Relaxed structures: P-3m1 Sb2Te(0001) on P63/mmc LiO(10-10)

6 cells of Sb2Te(0001) on 4 of LiO(10-10), with [1-100] along [0001]; the film is strained by +1.2% and −4.2% in the plane and +2.6% along its normal. The learned potential PET-MAD placed the film on the substrate, for up to three pairs of terminations. DFT then relaxed up to 6 Å on each side of the interface, with the rest of the substrate held and the rest of the film rigid, and the same atoms of each slab alone.

The interface (96 Li, 96 O, 36 Sb and 18 Te atoms), relaxed in r2SCAN+rVV10:
246
Lattice="0 7.5624 0 -12.4018 0 0 0 0 48" pbc="T T F"
Li -10.841 5.667 6.783
Li -7.741 5.667 6.783
Li -4.641 5.667 6.783
Li -1.54 5.667 6.783
O -12.392 4.896 7.504
O -9.292 4.896 7.504
O -6.191 4.896 7.504
O -3.091 4.896 7.504
O -12.391 6.44 7.498
O -9.291 6.44 7.498
O -6.191 6.44 7.498
O -3.09 6.44 7.498
Li -10.853 0.038 8.47
Li -7.753 0.038 8.47
Li -4.652 0.038 8.47
Li -1.552 0.038 8.47
Li -10.857 3.739 8.476
Li -7.757 3.739 8.476
Li -4.657 3.739 8.476
Li -1.556 3.739 8.476
O -9.301 1.125 9.22
O -6.2 1.125 9.22
O -3.1 1.125 9.22
O 0.001 1.125 9.22
O -9.302 2.65 9.218
O -6.201 2.65 9.218
O -3.101 2.65 9.218
O 0 2.65 9.218
Li -12.399 5.669 9.288
Li -9.299 5.669 9.288
Li -6.198 5.669 9.288
Li -3.098 5.669 9.288
Li -10.851 1.89 10.117
Li -7.75 1.89 10.117
Li -4.65 1.89 10.117
Li -1.549 1.89 10.117
O -10.849 4.907 10.161
O -7.749 4.907 10.161
O -4.648 4.907 10.161
O -1.548 4.907 10.161
O -10.85 6.433 10.158
O -7.749 6.433 10.158
O -4.649 6.433 10.158
O -1.548 6.433 10.158
Li -9.301 0.026 11.042
Li -6.2 0.026 11.042
Li -3.1 0.026 11.042
Li 0.001 0.026 11.042
Li -9.304 3.757 11.047
Li -6.204 3.757 11.047
Li -3.103 3.757 11.047
Li -0.003 3.757 11.047
O -10.852 1.121 11.931
O -7.751 1.121 11.931
O -4.651 1.121 11.931
O -1.55 1.121 11.931
O -10.852 2.66 11.931
O -7.751 2.66 11.931
O -4.651 2.66 11.931
O -1.55 2.66 11.931
Li -10.852 5.672 11.931
Li -7.751 5.672 11.931
Li -4.651 5.672 11.931
Li -1.55 5.672 11.931
Li -9.301 1.891 12.826
Li -6.201 1.891 12.826
Li -3.1 1.891 12.826
Li 0 1.891 12.826
O -9.301 4.902 12.826
O -6.201 4.902 12.826
O -3.1 4.902 12.826
O 0 4.902 12.826
O -9.301 6.441 12.826
O -6.201 6.441 12.826
O -3.1 6.441 12.826
O 0 6.441 12.826
Li -10.852 0 13.721
Li -7.751 0 13.721
Li -4.651 0 13.721
Li -1.55 0 13.721
Li -10.852 3.781 13.721
Li -7.751 3.781 13.721
Li -4.651 3.781 13.721
Li -1.55 3.781 13.721
O -9.301 1.121 14.616
O -6.201 1.121 14.616
O -3.1 1.121 14.616
O 0 1.121 14.616
O -9.301 2.66 14.616
O -6.201 2.66 14.616
O -3.1 2.66 14.616
O 0 2.66 14.616
Li -9.301 5.672 14.616
Li -6.201 5.672 14.616
Li -3.1 5.672 14.616
Li 0 5.672 14.616
Li -10.852 1.891 15.511
Li -7.751 1.891 15.511
Li -4.651 1.891 15.511
Li -1.55 1.891 15.511
O -10.852 4.902 15.511
O -7.751 4.902 15.511
O -4.651 4.902 15.511
O -1.55 4.902 15.511
O -10.852 6.441 15.511
O -7.751 6.441 15.511
O -4.651 6.441 15.511
O -1.55 6.441 15.511
Li -9.301 0 16.406
Li -6.201 0 16.406
Li -3.1 0 16.406
Li 0 0 16.406
Li -9.301 3.781 16.406
Li -6.201 3.781 16.406
Li -3.1 3.781 16.406
Li 0 3.781 16.406
O -10.852 1.121 17.301
O -7.751 1.121 17.301
O -4.651 1.121 17.301
O -1.55 1.121 17.301
O -10.852 2.66 17.301
O -7.751 2.66 17.301
O -4.651 2.66 17.301
O -1.55 2.66 17.301
Li -10.852 5.672 17.301
Li -7.751 5.672 17.301
Li -4.651 5.672 17.301
Li -1.55 5.672 17.301
Li -9.302 1.891 18.186
Li -6.201 1.892 18.185
Li -3.1 1.892 18.185
Li 0 1.891 18.186
O -9.302 4.909 18.206
O -6.201 4.91 18.206
O -3.101 4.91 18.206
O 0 4.909 18.205
O -9.302 6.435 18.205
O -6.201 6.436 18.205
O -3.101 6.436 18.205
O 0 6.435 18.205
Li -10.852 3.798 19.094
Li -7.751 3.799 19.094
Li -4.652 3.802 19.093
Li -1.552 3.799 19.094
Li -10.852 7.545 19.092
Li -7.752 7.547 19.092
Li -4.651 7.548 19.091
Li -1.55 7.547 19.092
O -9.302 1.126 19.966
O -6.202 1.13 19.961
O -3.101 1.13 19.961
O -0.001 1.126 19.966
O -9.302 2.655 19.967
O -6.203 2.659 19.967
O -3.1 2.659 19.967
O -0.001 2.655 19.967
Li -9.302 5.672 20.022
Li -6.202 5.674 20.022
Li -3.101 5.673 20.022
Li -0.001 5.672 20.022
Li -10.853 1.886 20.849
Li -7.752 1.893 20.848
Li -4.652 1.9 20.843
Li -1.552 1.893 20.848
O -10.853 4.911 20.93
O -7.752 4.914 20.931
O -4.652 4.918 20.932
O -1.552 4.914 20.931
O -10.853 6.429 20.93
O -7.753 6.432 20.929
O -4.652 6.436 20.928
O -1.551 6.432 20.929
Li -9.302 3.828 21.67
Li -6.201 3.834 21.677
Li -3.103 3.833 21.677
Li -0.002 3.829 21.67
Li -9.302 7.514 21.671
Li -6.202 7.523 21.662
Li -3.102 7.523 21.662
Li -0.001 7.513 21.671
O -10.853 1.116 22.636
O -7.746 1.123 22.626
O -4.652 1.132 22.611
O -1.558 1.122 22.626
O -10.853 2.651 22.633
O -7.753 2.658 22.641
O -4.652 2.667 22.643
O -1.551 2.658 22.64
Li -9.302 1.886 23.397
Li -6.199 1.889 23.401
Li -3.105 1.888 23.401
Li -0.002 1.886 23.397
Te -4.639 0.066 25.745
Te -10.84 3.887 25.744
Te -6.7 3.896 25.748
Te -2.577 3.896 25.747
Te -8.77 0.079 25.765
Te -0.509 0.08 25.765
Sb -10.841 1.365 27.443
Sb -6.7 1.381 27.458
Sb -2.578 1.38 27.457
Sb -8.782 5.137 27.495
Sb -4.638 5.143 27.464
Sb -0.495 5.137 27.495
Te -8.77 2.706 29.449
Te -0.509 2.707 29.449
Te -10.841 6.486 29.443
Te -4.639 2.705 29.46
Te -6.709 6.496 29.46
Te -2.57 6.496 29.46
Sb -8.773 0.269 31.444
Sb -4.639 0.269 31.444
Sb -0.505 0.269 31.444
Sb -10.84 4.051 31.444
Sb -6.706 4.051 31.444
Sb -2.572 4.051 31.444
Te -10.841 1.547 33.167
Te -6.707 1.547 33.167
Te -2.573 1.547 33.167
Te -8.774 5.329 33.167
Te -4.64 5.329 33.167
Te -0.506 5.329 33.167
Sb -8.774 2.74 35.819
Sb -4.64 2.74 35.819
Sb -0.506 2.74 35.819
Sb -10.841 6.521 35.819
Sb -6.707 6.521 35.819
Sb -2.573 6.521 35.819
Sb -8.774 0.259 37.362
Sb -4.64 0.259 37.362
Sb -0.506 0.259 37.362
Sb -10.841 4.041 37.362
Sb -6.707 4.041 37.362
Sb -2.573 4.041 37.362
Sb -10.839 1.598 39.719
Sb -6.705 1.598 39.719
Sb -2.571 1.598 39.719
Sb -8.772 5.38 39.719
Sb -4.638 5.38 39.719
Sb -0.504 5.38 39.719
Sb -8.772 2.897 41.266
Sb -4.638 2.897 41.266
Sb -0.504 2.897 41.266
Sb -10.839 6.678 41.266
Sb -6.705 6.678 41.266
Sb -2.571 6.678 41.266

The strained slab of P-3m1 Sb2Te(0001) alone (36 Sb and 18 Te atoms), relaxed in r2SCAN+rVV10:
54
Lattice="0 7.5624 0 -12.4018 0 0 0 0 28.8" pbc="T T F"
Te -8.773 0.103 6.643
Te -4.64 0.102 6.641
Te -0.507 0.103 6.642
Te -10.842 3.884 6.643
Te -6.706 3.884 6.642
Te -2.574 3.884 6.642
Sb -10.841 1.398 8.34
Sb -6.706 1.398 8.34
Sb -2.574 1.398 8.34
Sb -8.774 5.179 8.34
Sb -4.639 5.18 8.341
Sb -0.507 5.179 8.341
Te -8.775 2.715 10.332
Te -4.641 2.715 10.332
Te -0.507 2.714 10.332
Te -10.842 6.496 10.332
Te -6.709 6.496 10.332
Te -2.574 6.496 10.333
Sb -8.775 0.278 12.317
Sb -4.642 0.278 12.317
Sb -0.508 0.278 12.317
Sb -10.842 4.059 12.317
Sb -6.708 4.059 12.317
Sb -2.575 4.059 12.317
Te -10.843 1.556 14.041
Te -6.709 1.556 14.041
Te -2.575 1.556 14.041
Te -8.776 5.337 14.041
Te -4.642 5.337 14.041
Te -0.508 5.337 14.041
Sb -8.776 2.748 16.692
Sb -4.642 2.748 16.692
Sb -0.508 2.748 16.692
Sb -10.843 6.529 16.692
Sb -6.709 6.529 16.692
Sb -2.575 6.529 16.692
Sb -8.776 0.268 18.236
Sb -4.642 0.268 18.236
Sb -0.508 0.268 18.236
Sb -10.843 4.049 18.236
Sb -6.709 4.049 18.236
Sb -2.575 4.049 18.236
Sb -10.841 1.607 20.593
Sb -6.707 1.607 20.593
Sb -2.573 1.607 20.593
Sb -8.774 5.388 20.593
Sb -4.64 5.388 20.593
Sb -0.506 5.388 20.593
Sb -8.774 2.905 22.14
Sb -4.64 2.905 22.14
Sb -0.506 2.905 22.14
Sb -10.841 6.686 22.14
Sb -6.707 6.686 22.14
Sb -2.573 6.686 22.14

The interface (96 Li, 96 O, 36 Sb and 18 Te atoms), relaxed in r2SCAN+rVV10:
246
Lattice="0 7.5624 0 -12.4018 0 0 0 0 48" pbc="T T F"
Li -10.841 5.667 6.771
Li -7.741 5.667 6.771
Li -4.641 5.667 6.771
Li -1.54 5.667 6.771
O -12.392 4.896 7.492
O -9.292 4.896 7.492
O -6.191 4.896 7.492
O -3.091 4.896 7.492
O -12.391 6.44 7.485
O -9.291 6.44 7.485
O -6.191 6.44 7.485
O -3.09 6.44 7.485
Li -10.853 0.038 8.457
Li -7.753 0.038 8.457
Li -4.652 0.038 8.457
Li -1.552 0.038 8.457
Li -10.857 3.739 8.463
Li -7.757 3.739 8.463
Li -4.657 3.739 8.463
Li -1.556 3.739 8.463
O -9.301 1.125 9.207
O -6.2 1.125 9.207
O -3.1 1.125 9.207
O 0.001 1.125 9.207
O -9.302 2.65 9.205
O -6.201 2.65 9.205
O -3.101 2.65 9.205
O 0 2.65 9.205
Li -12.399 5.669 9.276
Li -9.299 5.669 9.276
Li -6.198 5.669 9.276
Li -3.098 5.669 9.276
Li -10.851 1.89 10.104
Li -7.75 1.89 10.104
Li -4.65 1.89 10.104
Li -1.549 1.89 10.104
O -10.849 4.907 10.148
O -7.749 4.907 10.148
O -4.648 4.907 10.148
O -1.548 4.907 10.148
O -10.85 6.433 10.145
O -7.749 6.433 10.145
O -4.649 6.433 10.145
O -1.548 6.433 10.145
Li -9.301 0.026 11.03
Li -6.2 0.026 11.03
Li -3.1 0.026 11.03
Li 0.001 0.026 11.03
Li -9.304 3.757 11.035
Li -6.204 3.757 11.035
Li -3.103 3.757 11.035
Li -0.003 3.757 11.035
O -10.852 1.121 11.918
O -7.751 1.121 11.918
O -4.651 1.121 11.918
O -1.55 1.121 11.918
O -10.852 2.66 11.918
O -7.751 2.66 11.918
O -4.651 2.66 11.918
O -1.55 2.66 11.918
Li -10.852 5.672 11.918
Li -7.751 5.672 11.918
Li -4.651 5.672 11.918
Li -1.55 5.672 11.918
Li -9.301 1.891 12.813
Li -6.201 1.891 12.813
Li -3.1 1.891 12.813
Li 0 1.891 12.813
O -9.301 4.902 12.813
O -6.201 4.902 12.813
O -3.1 4.902 12.813
O 0 4.902 12.813
O -9.301 6.441 12.813
O -6.201 6.441 12.813
O -3.1 6.441 12.813
O 0 6.441 12.813
Li -10.852 0 13.708
Li -7.751 0 13.708
Li -4.651 0 13.708
Li -1.55 0 13.708
Li -10.852 3.781 13.708
Li -7.751 3.781 13.708
Li -4.651 3.781 13.708
Li -1.55 3.781 13.708
O -9.301 1.121 14.603
O -6.201 1.121 14.603
O -3.1 1.121 14.603
O 0 1.121 14.603
O -9.301 2.66 14.603
O -6.201 2.66 14.603
O -3.1 2.66 14.603
O 0 2.66 14.603
Li -9.301 5.672 14.603
Li -6.201 5.672 14.603
Li -3.1 5.672 14.603
Li 0 5.672 14.603
Li -10.852 1.891 15.498
Li -7.751 1.891 15.498
Li -4.651 1.891 15.498
Li -1.55 1.891 15.498
O -10.852 4.902 15.498
O -7.751 4.902 15.498
O -4.651 4.902 15.498
O -1.55 4.902 15.498
O -10.852 6.441 15.498
O -7.751 6.441 15.498
O -4.651 6.441 15.498
O -1.55 6.441 15.498
Li -9.301 0 16.393
Li -6.201 0 16.393
Li -3.1 0 16.393
Li 0 0 16.393
Li -9.301 3.781 16.393
Li -6.201 3.781 16.393
Li -3.1 3.781 16.393
Li 0 3.781 16.393
O -10.852 1.121 17.288
O -7.751 1.121 17.288
O -4.651 1.121 17.288
O -1.55 1.121 17.288
O -10.852 2.66 17.288
O -7.751 2.66 17.288
O -4.651 2.66 17.288
O -1.55 2.66 17.288
Li -10.852 5.672 17.288
Li -7.751 5.672 17.288
Li -4.651 5.672 17.288
Li -1.55 5.672 17.288
Li -9.302 1.892 18.173
Li -6.201 1.89 18.173
Li -3.1 1.89 18.173
Li 0 1.892 18.173
O -9.302 4.91 18.193
O -6.201 4.908 18.192
O -3.1 4.908 18.192
O 0 4.91 18.193
O -9.301 6.436 18.191
O -6.201 6.434 18.191
O -3.101 6.434 18.191
O 0 6.436 18.191
Li -10.852 3.801 19.082
Li -7.753 3.797 19.082
Li -4.651 3.796 19.082
Li -1.549 3.798 19.082
Li -10.852 7.55 19.08
Li -7.751 7.546 19.079
Li -4.651 7.543 19.079
Li -1.551 7.547 19.079
O -9.303 1.129 19.948
O 0.001 1.13 19.948
O -6.203 1.123 19.951
O -3.099 1.124 19.951
O -9.302 2.659 19.957
O -6.202 2.652 19.954
O -3.1 2.653 19.955
O 0 2.659 19.958
Li -9.302 5.672 20.009
Li -6.202 5.667 20.007
Li -3.101 5.668 20.008
Li 0 5.673 20.009
Li -10.852 1.901 20.836
Li -7.753 1.891 20.836
Li -4.651 1.883 20.833
Li -1.549 1.892 20.837
O -10.852 4.919 20.92
O -7.752 4.91 20.917
O -4.651 4.904 20.915
O -1.551 4.912 20.918
O -10.852 6.438 20.914
O -7.751 6.429 20.915
O -4.651 6.423 20.915
O -1.551 6.431 20.914
Li -9.302 7.521 21.648
Li -0.001 7.523 21.647
Li -9.303 3.836 21.667
Li -6.202 3.824 21.657
Li -3.101 3.826 21.658
Li 0 3.838 21.668
Li -6.201 7.505 21.653
Li -3.102 7.506 21.652
O -10.853 1.136 22.601
O -7.761 1.115 22.607
O -4.65 1.1 22.61
O -1.54 1.119 22.606
O -4.651 2.638 22.62
O -10.852 2.671 22.642
O -7.749 2.651 22.633
O -1.553 2.655 22.635
Li -9.301 1.887 23.384
Li -6.2 1.864 23.363
Li -3.102 1.866 23.365
Li -0.001 1.889 23.385
Sb -10.781 0.135 25.788
Sb -6.641 0.161 25.822
Sb -2.528 0.158 25.818
Sb -8.731 3.994 25.774
Sb -4.58 3.966 25.773
Sb -0.436 3.999 25.773
Sb -8.724 1.469 27.32
Sb -0.443 1.469 27.312
Sb -4.583 1.468 27.362
Sb -10.784 5.228 27.377
Sb -6.648 5.218 27.351
Sb -2.517 5.219 27.354
Sb -10.783 2.83 29.718
Sb -6.651 2.826 29.716
Sb -2.514 2.827 29.717
Sb -8.715 6.612 29.717
Sb -4.582 6.612 29.719
Sb -0.449 6.612 29.717
Sb -10.783 0.335 31.262
Sb -6.649 0.335 31.262
Sb -2.515 0.335 31.262
Sb -8.716 4.116 31.262
Sb -4.582 4.116 31.262
Sb -0.448 4.116 31.262
Te -8.716 1.524 33.919
Te -4.582 1.524 33.919
Te -0.448 1.524 33.919
Te -10.783 5.305 33.919
Te -6.649 5.305 33.919
Te -2.515 5.305 33.919
Sb -10.782 2.802 35.642
Sb -6.649 2.802 35.642
Sb -2.514 2.802 35.642
Sb -8.716 6.583 35.642
Sb -4.582 6.583 35.642
Sb -0.448 6.583 35.642
Te -10.782 0.362 37.592
Te -6.648 0.362 37.592
Te -2.514 0.362 37.592
Te -8.715 4.143 37.592
Te -4.581 4.143 37.592
Te -0.448 4.143 37.592
Sb -8.709 1.685 39.585
Sb -4.575 1.685 39.585
Sb -0.441 1.685 39.585
Sb -10.776 5.466 39.585
Sb -6.642 5.466 39.585
Sb -2.508 5.466 39.585
Te -10.78 2.98 41.291
Te -6.646 2.98 41.291
Te -2.512 2.98 41.291
Te -8.713 6.762 41.291
Te -4.579 6.762 41.291
Te -0.445 6.762 41.291

The strained slab of P-3m1 Sb2Te(0001) alone (36 Sb and 18 Te atoms), relaxed in r2SCAN+rVV10:
54
Lattice="0 7.5624 0 -12.4018 0 0 0 0 28.8" pbc="T T F"
Sb -10.785 0.204 6.641
Sb -6.651 0.204 6.641
Sb -2.517 0.204 6.641
Sb -8.718 3.985 6.641
Sb -4.584 3.985 6.641
Sb -0.45 3.985 6.641
Sb -8.718 1.483 8.186
Sb -4.584 1.483 8.186
Sb -0.45 1.483 8.186
Sb -10.785 5.264 8.186
Sb -6.651 5.264 8.186
Sb -2.517 5.264 8.186
Sb -10.784 2.837 10.566
Sb -6.65 2.837 10.566
Sb -2.516 2.837 10.566
Sb -8.717 6.618 10.566
Sb -4.583 6.618 10.566
Sb -0.449 6.618 10.566
Sb -10.785 0.342 12.107
Sb -6.651 0.342 12.107
Sb -2.517 0.342 12.107
Sb -8.717 4.123 12.107
Sb -4.584 4.123 12.107
Sb -0.45 4.123 12.107
Te -8.717 1.531 14.763
Te -4.584 1.531 14.763
Te -0.45 1.531 14.763
Te -10.785 5.312 14.763
Te -6.651 5.312 14.763
Te -2.517 5.312 14.763
Sb -10.784 2.809 16.487
Sb -6.65 2.809 16.487
Sb -2.516 2.809 16.487
Sb -8.717 6.591 16.487
Sb -4.583 6.591 16.487
Sb -0.449 6.591 16.487
Te -10.784 0.369 18.437
Te -6.65 0.369 18.437
Te -2.516 0.369 18.437
Te -8.717 4.15 18.437
Te -4.583 4.15 18.437
Te -0.449 4.15 18.437
Sb -8.71 1.692 20.429
Sb -4.577 1.692 20.429
Sb -0.443 1.692 20.429
Sb -10.777 5.473 20.429
Sb -6.644 5.473 20.429
Sb -2.51 5.473 20.429
Te -10.781 2.988 22.136
Te -6.648 2.988 22.136
Te -2.514 2.988 22.136
Te -8.714 6.769 22.136
Te -4.581 6.769 22.136
Te -0.447 6.769 22.136
